Relaxed structures from a DFT study of interstitial Zn at the Ga core of the 30° Shockley partial in GaAs (F-43m)

They can include metastable forms and reference structures, such as a clean host or a free molecule. Learned potentials proposed many of the starting structures, and made any amorphous part.

The defect in the dipole's cell (As288Ga288Zn, charge +2), relaxed in r2SCAN:
577
Lattice="21.4436 -19.6645 0.9696 20.3312 19.6645 -0.8532 0 0 16.0337" pbc="T T T"
As 12.493 9.405 -0.354
Ga 28.719 10.226 -0.28
As 17.192 6.134 -0.179
Ga 26.447 6.95 -0.197
As 19.485 9.397 -0.16
As 26.422 9.396 -0.204
Ga 14.827 10.212 -0.231
Ga 21.799 10.212 -0.154
As 14.853 12.675 -0.206
As 21.907 2.855 -0.064
Ga 17.256 3.684 -0.113
Ga 24.206 3.678 -0.088
As 24.146 6.128 -0.144
Ga 19.51 6.945 -0.146
As 21.802 12.666 -0.12
Ga 17.185 13.486 -0.129
Ga 24.112 13.482 -0.147
As 24.136 15.935 -0.073
As 17.248 15.945 -0.041
Ga 19.582 16.781 -0.017
As 12.967 -0.456 0.147
As 19.728 -0.412 0.074
Ga 15.212 0.415 0.059
Ga 22.029 0.404 0.057
Ga 12.987 -2.915 0.292
Ga 26.853 -2.871 0.257
As 29.298 -6.936 0.41
As 31.664 -3.577 0.419
Ga 10.728 -6.301 0.473
Ga 31.626 -6.072 0.504
As 10.756 -3.893 0.48
As 8.391 -7.006 0.601
Ga 6.099 -2.897 0.723
Ga 34.053 -2.858 0.851
As 6.139 -0.424 0.862
Ga 3.903 0.447 0.968
As 41.221 -0.42 1.105
Ga 38.935 0.419 1.172
As 4.22 2.888 1.206
As 34.385 -0.449 1.294
Ga 6.583 3.687 1.271
As 6.636 6.144 1.374
Ga 34.513 3.802 1.495
As 34.547 6.228 1.534
Zn 32.275 0.642 1.571
Ga 8.982 6.925 1.563
Ga 11.326 10.244 1.624
As 11.426 2.809 1.688
As 32.238 3.029 1.702
As 13.687 6.13 1.726
Ga 29.901 7.009 1.694
As 29.891 9.444 1.705
As 9.58 -0.62 1.767
Ga 13.741 3.674 1.803
Ga 27.657 3.696 1.844
As 27.616 6.146 1.797
Ga 16.014 6.945 1.81
As 15.999 9.401 1.787
As 22.956 9.395 1.846
Ga 18.323 10.212 1.841
Ga 25.263 10.21 1.809
As 25.26 12.659 1.838
As 18.428 2.859 1.916
As 25.373 2.859 1.92
Ga 20.736 3.676 1.926
As 20.674 6.127 1.866
Ga 22.982 6.944 1.857
As 18.339 12.669 1.876
Ga 20.659 13.489 1.895
As 30.175 -0.388 2.039
Ga 25.515 0.409 2.037
As 20.71 15.945 1.977
Ga 23.027 16.778 1.96
As 16.276 -0.413 2.118
As 23.22 -0.418 2.065
Ga 11.764 0.396 2.08
Ga 18.572 0.412 2.074
As 18.735 -16.783 2.208
Ga 21.051 -15.951 2.176
As 21.045 -3.681 2.198
Ga 16.409 -2.865 2.222
Ga 23.355 -2.869 2.203
As 21.11 -13.497 2.253
Ga 23.432 -12.681 2.265
Ga 16.52 -12.642 2.311
As 16.511 -10.2 2.337
As 23.451 -10.224 2.294
Ga 18.821 -9.392 2.294
Ga 25.776 -9.415 2.339
As 25.769 -6.957 2.314
As 18.793 -6.943 2.279
Ga 21.105 -6.132 2.264
As 14.116 -3.701 2.311
As 28.059 -3.682 2.295
Ga 30.373 -2.818 2.338
Ga 14.157 -6.152 2.356
Ga 28.093 -6.142 2.386
Ga 9.555 -3.007 2.411
As 30.448 -10.262 2.491
Ga 11.876 -9.43 2.471
As 11.861 -6.991 2.499
As 32.791 -6.941 2.544
Ga 7.23 -6.195 2.617
As 7.249 -3.752 2.672
Ga 7.492 0.416 2.75
Ga 35.136 -6.175 2.767
As 35.197 -3.715 2.856
Ga 37.548 -2.891 2.946
As 2.836 -0.423 2.977
Ga 0.557 0.426 3.037
As 37.801 -0.434 3.178
Ga 35.547 0.44 3.249
As 7.795 2.828 3.264
As 35.634 2.902 3.453
Ga 10.169 3.584 3.614
As 10.162 6.069 3.6
Ga 33.382 7.005 3.558
Ga 31.05 3.83 3.665
As 31.059 6.249 3.693
Ga 12.491 6.925 3.705
As 12.493 9.401 3.655
Ga 28.728 10.24 3.722
As 17.186 6.127 3.831
Ga 26.449 6.96 3.804
As 19.486 9.396 3.848
As 26.427 9.408 3.802
Ga 14.826 10.208 3.783
As 14.851 12.671 3.811
As 14.924 2.855 3.85
As 21.909 2.857 3.939
As 28.813 2.896 3.856
Ga 17.248 3.674 3.9
Ga 24.203 3.683 3.912
As 24.149 6.133 3.859
Ga 19.506 6.942 3.863
Ga 21.802 10.214 3.855
As 21.814 12.67 3.887
Ga 17.182 13.481 3.883
Ga 24.128 13.492 3.861
As 24.18 15.95 3.933
Ga 22.048 0.408 4.049
Ga 28.94 0.445 3.961
As 17.241 15.94 3.973
Ga 19.571 16.774 3.997
As 19.76 -0.416 4.07
As 26.667 -0.416 4.071
Ga 15.055 0.412 4.092
As 22.188 -16.779 4.174
Ga 17.608 -15.94 4.232
Ga 24.518 -15.95 4.187
As 17.577 -3.687 4.223
As 24.536 -3.686 4.23
Ga 19.877 -2.866 4.192
As 12.732 -0.434 4.202
As 17.65 -13.487 4.3
As 24.585 -13.496 4.273
Ga 19.963 -12.67 4.267
Ga 26.918 -12.688 4.338
As 19.971 -10.216 4.296
Ga 22.288 -9.404 4.295
As 15.328 -6.958 4.345
As 22.27 -6.949 4.277
Ga 17.632 -6.137 4.284
Ga 24.59 -6.142 4.302
Ga 12.94 -2.881 4.304
Ga 26.854 -2.868 4.259
As 13.049 -10.23 4.441
As 26.948 -10.227 4.358
Ga 15.352 -9.403 4.354
As 29.291 -6.944 4.418
As 31.636 -3.611 4.413
Ga 29.282 -9.419 4.468
Ga 10.67 -6.135 4.49
Ga 31.621 -6.099 4.513
As 10.636 -3.658 4.504
As 8.381 -6.982 4.607
Ga 6.169 -2.9 4.726
Ga 33.998 -2.887 4.84
As 6.414 -0.436 4.822
Ga 4.089 0.419 4.943
As 41.174 -0.427 5.135
As 34.281 -0.422 5.195
Ga 38.904 0.427 5.204
As 4.249 2.875 5.206
Ga 6.598 3.676 5.265
As 6.646 6.137 5.371
Ga 34.547 3.782 5.485
As 34.535 6.213 5.545
Ga 32.199 0.674 5.584
Ga 8.987 6.923 5.565
Ga 11.327 10.241 5.633
As 11.385 2.785 5.719
As 32.223 3.053 5.666
As 13.676 6.112 5.74
Ga 29.887 7.029 5.703
As 29.886 9.458 5.713
Ga 13.722 3.649 5.821
Ga 27.633 3.713 5.844
As 27.605 6.159 5.805
Ga 16.007 6.933 5.82
As 15.997 9.392 5.797
Ga 18.322 10.207 5.85
Ga 25.262 10.205 5.817
As 18.433 2.859 5.921
As 25.356 2.863 5.925
Ga 20.74 3.676 5.932
As 20.676 6.126 5.873
Ga 22.984 6.942 5.864
As 22.956 9.392 5.855
As 18.342 12.664 5.882
As 25.255 12.652 5.853
Ga 20.663 13.487 5.9
As 30.12 -0.412 6.02
Ga 18.589 0.411 6.048
Ga 25.468 0.412 6.039
As 20.718 15.943 5.979
Ga 23.035 16.783 5.956
As 16.3 -0.419 6.066
As 23.186 -0.421 6.075
As 18.731 -16.778 6.222
Ga 21.048 -15.945 6.19
As 21.038 -3.685 6.211
Ga 16.41 -2.87 6.215
Ga 23.347 -2.871 6.211
As 21.107 -13.493 6.264
Ga 16.514 -12.652 6.32
Ga 23.428 -12.673 6.276
As 23.451 -10.218 6.303
Ga 18.817 -9.397 6.306
As 25.77 -6.952 6.324
As 18.788 -6.947 6.293
Ga 14.162 -6.155 6.35
Ga 21.1 -6.137 6.275
As 14.119 -3.705 6.289
As 28.061 -3.673 6.306
Ga 11.627 0.385 6.277
As 16.505 -10.207 6.351
Ga 11.874 -9.431 6.443
Ga 25.777 -9.411 6.35
As 11.864 -6.995 6.44
Ga 28.097 -6.14 6.396
Ga 30.396 -2.865 6.36
As 30.449 -10.264 6.498
As 32.789 -6.945 6.555
Ga 7.226 -6.209 6.639
Ga 9.524 -3.006 6.63
As 7.225 -3.77 6.719
Ga 35.128 -6.158 6.771
As 35.172 -3.689 6.86
Ga 37.529 -2.886 6.948
As 2.872 -0.415 6.922
Ga 7.353 0.436 6.95
Ga 0.585 0.425 7.001
As 37.694 -0.42 7.171
As 9.517 -0.614 7.26
Ga 35.416 0.461 7.277
As 7.759 2.854 7.292
As 35.611 2.909 7.475
Ga 10.149 3.602 7.637
As 10.154 6.081 7.612
Ga 33.372 7.017 7.569
Ga 31.025 3.811 7.687
As 31.054 6.238 7.682
Ga 12.488 6.928 7.715
As 12.494 9.403 7.664
Ga 28.718 10.229 7.736
As 28.784 2.901 7.848
As 17.194 6.132 7.839
Ga 26.441 6.956 7.818
As 26.42 9.4 7.813
Ga 14.826 10.214 7.786
As 14.851 12.681 7.811
As 14.947 2.853 7.858
Ga 17.258 3.682 7.905
Ga 24.198 3.68 7.926
As 24.143 6.129 7.871
Ga 19.511 6.943 7.871
As 19.487 9.395 7.857
Ga 21.802 10.21 7.864
As 21.805 12.663 7.897
Ga 17.185 13.487 7.885
Ga 24.114 13.48 7.87
As 24.139 15.933 7.944
As 26.63 -0.421 8.049
Ga 28.885 0.458 7.956
As 21.902 2.854 7.951
As 17.246 15.947 7.968
Ga 19.581 16.781 7.996
As 19.722 -0.414 8.087
Ga 15.214 0.415 8.076
Ga 22.02 0.404 8.066
As 22.197 -16.78 8.176
Ga 24.527 -15.952 8.187
Ga 17.599 -15.944 8.243
As 17.561 -3.682 8.234
As 24.529 -3.69 8.236
Ga 19.865 -2.864 8.201
As 12.97 -0.455 8.164
As 17.642 -13.492 8.31
As 24.589 -13.498 8.273
Ga 19.957 -12.674 8.277
Ga 26.924 -12.698 8.34
As 19.969 -10.221 8.305
Ga 22.286 -9.407 8.305
As 22.268 -6.954 8.286
Ga 17.621 -6.134 8.295
Ga 24.587 -6.145 8.311
Ga 12.988 -2.915 8.31
Ga 26.842 -2.87 8.268
As 13.028 -10.205 8.449
As 26.95 -10.234 8.365
Ga 15.34 -9.4 8.363
As 15.313 -6.952 8.356
As 29.289 -6.947 8.429
As 31.642 -3.613 8.438
Ga 29.282 -9.424 8.476
Ga 10.729 -6.301 8.491
Ga 31.62 -6.102 8.525
As 10.757 -3.893 8.498
As 8.391 -7.004 8.618
Ga 6.101 -2.898 8.74
Ga 34 -2.845 8.863
As 6.144 -0.425 8.879
Ga 3.91 0.446 8.985
As 41.196 -0.417 9.113
Ga 38.901 0.421 9.173
As 4.223 2.887 9.224
As 34.2 -0.387 9.25
Ga 6.585 3.687 9.289
As 6.638 6.144 9.392
Ga 34.501 3.774 9.507
As 34.529 6.207 9.551
Ga 8.982 6.924 9.581
Ga 11.328 10.24 9.643
As 11.427 2.809 9.705
As 32.183 3.048 9.657
As 13.688 6.129 9.744
Ga 29.894 7.014 9.709
As 29.888 9.447 9.723
As 9.583 -0.62 9.786
Ga 13.742 3.673 9.82
As 27.609 6.155 9.816
Ga 16.015 6.944 9.826
As 16 9.401 9.802
Ga 25.264 10.209 9.829
As 30.008 -0.427 9.945
As 18.43 2.858 9.934
As 25.361 2.861 9.936
Ga 20.738 3.675 9.946
Ga 27.64 3.709 9.868
As 20.675 6.126 9.885
Ga 22.983 6.943 9.877
As 22.957 9.394 9.865
Ga 18.324 10.212 9.857
As 18.34 12.669 9.889
As 25.261 12.658 9.857
Ga 20.66 13.489 9.91
Ga 25.48 0.411 10.047
As 20.711 15.945 9.989
Ga 23.028 16.777 9.974
As 16.278 -0.414 10.137
As 23.196 -0.422 10.079
Ga 11.767 0.396 10.098
Ga 18.575 0.41 10.094
Ga 32.148 0.667 10.056
As 18.729 -16.784 10.225
Ga 21.049 -15.952 10.193
As 21.039 -3.685 10.216
Ga 16.409 -2.865 10.239
Ga 23.348 -2.872 10.22
As 21.106 -13.499 10.27
Ga 16.507 -12.655 10.328
Ga 23.429 -12.683 10.282
As 23.449 -10.227 10.312
Ga 18.814 -9.399 10.311
As 25.763 -6.96 10.332
As 18.788 -6.949 10.296
Ga 21.1 -6.137 10.281
As 14.117 -3.701 10.329
As 28.038 -3.687 10.313
As 16.503 -10.21 10.354
Ga 25.774 -9.418 10.357
Ga 14.157 -6.153 10.373
Ga 28.088 -6.149 10.405
Ga 9.556 -3.007 10.429
Ga 30.356 -2.852 10.351
As 30.448 -10.263 10.509
Ga 11.875 -9.432 10.489
As 11.861 -6.993 10.517
As 32.793 -6.945 10.563
Ga 7.231 -6.195 10.635
As 7.25 -3.753 10.69
Ga 35.132 -6.156 10.776
Ga 7.494 0.415 10.768
As 35.185 -3.687 10.86
Ga 37.545 -2.892 10.952
As 2.833 -0.423 10.986
Ga 0.554 0.426 11.04
As 37.759 -0.433 11.17
Ga 35.485 0.403 11.259
As 7.797 2.828 11.282
As 35.609 2.877 11.47
Ga 10.17 3.584 11.632
As 10.163 6.07 11.618
Ga 33.383 6.997 11.581
Ga 31.041 3.842 11.683
As 31.055 6.256 11.708
Ga 12.492 6.926 11.723
As 12.494 9.402 11.674
Ga 28.727 10.24 11.742
As 17.187 6.127 11.848
Ga 26.45 6.958 11.83
As 26.427 9.406 11.823
Ga 14.826 10.212 11.793
As 14.851 12.676 11.817
Ga 28.876 0.43 11.941
As 14.926 2.855 11.868
As 28.808 2.888 11.862
Ga 17.25 3.673 11.918
Ga 24.207 3.681 11.939
As 24.15 6.131 11.88
Ga 19.507 6.942 11.881
As 19.486 9.397 11.865
Ga 21.802 10.215 11.872
As 21.813 12.671 11.904
Ga 17.183 13.482 11.895
Ga 24.127 13.492 11.878
As 24.178 15.95 11.949
As 21.912 2.856 11.961
As 17.243 15.939 11.98
Ga 19.571 16.775 12.006
As 19.761 -0.417 12.092
As 26.62 -0.425 12.082
Ga 15.057 0.411 12.11
Ga 22.05 0.407 12.077
As 22.187 -16.779 12.189
Ga 17.588 -15.949 12.245
Ga 24.518 -15.949 12.203
As 17.576 -3.688 12.241
As 24.528 -3.691 12.248
Ga 19.876 -2.868 12.211
As 12.733 -0.434 12.22
As 17.639 -13.496 12.316
As 24.585 -13.495 12.289
Ga 19.955 -12.676 12.283
As 19.966 -10.222 12.313
Ga 22.284 -9.408 12.312
As 22.265 -6.954 12.295
Ga 17.631 -6.139 12.302
Ga 24.585 -6.147 12.321
Ga 12.941 -2.881 12.321
Ga 26.842 -2.872 12.284
Ga 26.918 -12.687 12.354
As 26.949 -10.225 12.375
Ga 15.351 -9.406 12.372
As 15.327 -6.961 12.362
As 29.293 -6.94 12.436
As 31.645 -3.597 12.428
As 13.049 -10.237 12.459
Ga 29.283 -9.416 12.485
Ga 10.67 -6.135 12.508
Ga 31.624 -6.09 12.527
As 10.637 -3.658 12.521
Ga 32.231 0.671 12.502
As 8.381 -6.982 12.625
Ga 6.168 -2.899 12.743
As 6.41 -0.436 12.837
Ga 34.016 -2.862 12.87
Ga 4.085 0.419 12.956
As 41.172 -0.424 13.131
Ga 38.902 0.43 13.191
As 4.248 2.875 13.221
As 34.312 -0.415 13.318
Ga 6.598 3.677 13.282
As 6.647 6.138 13.388
Ga 34.529 3.752 13.512
As 34.53 6.191 13.566
Ga 8.987 6.926 13.582
Ga 11.327 10.248 13.649
As 11.384 2.786 13.736
As 32.215 2.979 13.671
Ga 29.886 7.026 13.724
As 29.887 9.455 13.731
Ga 13.721 3.649 13.838
As 13.676 6.112 13.757
As 27.612 6.144 13.827
Ga 16.006 6.935 13.835
As 15.995 9.395 13.81
Ga 25.262 10.206 13.837
As 30.17 -0.374 13.943
As 18.435 2.859 13.94
As 25.371 2.861 13.95
Ga 27.66 3.692 13.879
As 20.676 6.127 13.892
Ga 22.984 6.942 13.884
As 22.955 9.392 13.873
Ga 18.321 10.209 13.866
As 18.34 12.667 13.898
As 25.254 12.653 13.87
Ga 20.66 13.49 13.916
Ga 20.742 3.676 13.952
As 20.714 15.946 13.993
Ga 23.032 16.785 13.971
As 16.302 -0.419 14.085
As 23.198 -0.421 14.104
Ga 18.591 0.411 14.069
Ga 25.483 0.411 14.079
As 18.721 -16.777 14.232
Ga 21.041 -15.946 14.202
As 21.039 -3.685 14.23
Ga 16.411 -2.87 14.233
Ga 23.348 -2.872 14.233
As 21.106 -13.493 14.279
Ga 16.506 -12.662 14.338
Ga 23.428 -12.672 14.291
As 23.452 -10.217 14.32
Ga 18.814 -9.401 14.323
As 18.787 -6.95 14.31
As 25.775 -6.947 14.34
Ga 21.099 -6.138 14.293
As 14.119 -3.705 14.306
As 28.071 -3.66 14.322
Ga 11.625 0.385 14.293
As 16.503 -10.215 14.368
Ga 25.779 -9.408 14.367
Ga 14.162 -6.155 14.366
Ga 28.103 -6.129 14.413
Ga 30.404 -2.826 14.366
As 30.45 -10.261 14.514
Ga 11.876 -9.433 14.46
As 11.865 -6.996 14.457
As 32.791 -6.935 14.571
Ga 9.522 -3.006 14.646
Ga 7.225 -6.209 14.657
As 7.223 -3.77 14.736
Ga 35.135 -6.165 14.784
As 35.193 -3.702 14.871
As 2.866 -0.413 14.934
Ga 37.547 -2.891 14.963
Ga 0.579 0.427 15.01
Ga 7.349 0.436 14.966
Ga 32.225 0.711 15.127
As 37.779 -0.432 15.182
As 9.514 -0.613 15.275
As 7.758 2.854 15.309
Ga 35.526 0.431 15.364
As 35.614 2.898 15.503
As 10.154 6.081 15.628
Ga 33.381 7.02 15.587
Ga 10.148 3.602 15.653
As 31.066 6.24 15.695
Ga 12.487 6.93 15.731
Ga 31.066 3.816 15.773
As 14.946 2.853 15.874
As 28.827 2.871 15.878
Ga 28.972 0.412 16.037
As 26.682 -0.421 16.077
As 22.193 -16.779 16.188
Ga 24.525 -15.951 16.201
Ga 19.866 -2.862 16.22
Ga 17.594 -15.945 16.262
As 17.646 -13.492 16.327
As 24.589 -13.497 16.289
Ga 19.96 -12.673 16.293
As 19.972 -10.22 16.322
Ga 22.288 -9.406 16.321
As 22.271 -6.952 16.303
Ga 17.622 -6.132 16.311
Ga 24.591 -6.143 16.328
As 17.563 -3.68 16.251
As 24.537 -3.688 16.254
Ga 26.925 -12.695 16.356
As 26.953 -10.229 16.381
Ga 15.344 -9.397 16.38
As 15.315 -6.95 16.372
As 13.032 -10.202 16.465
Ga 29.286 -9.415 16.492
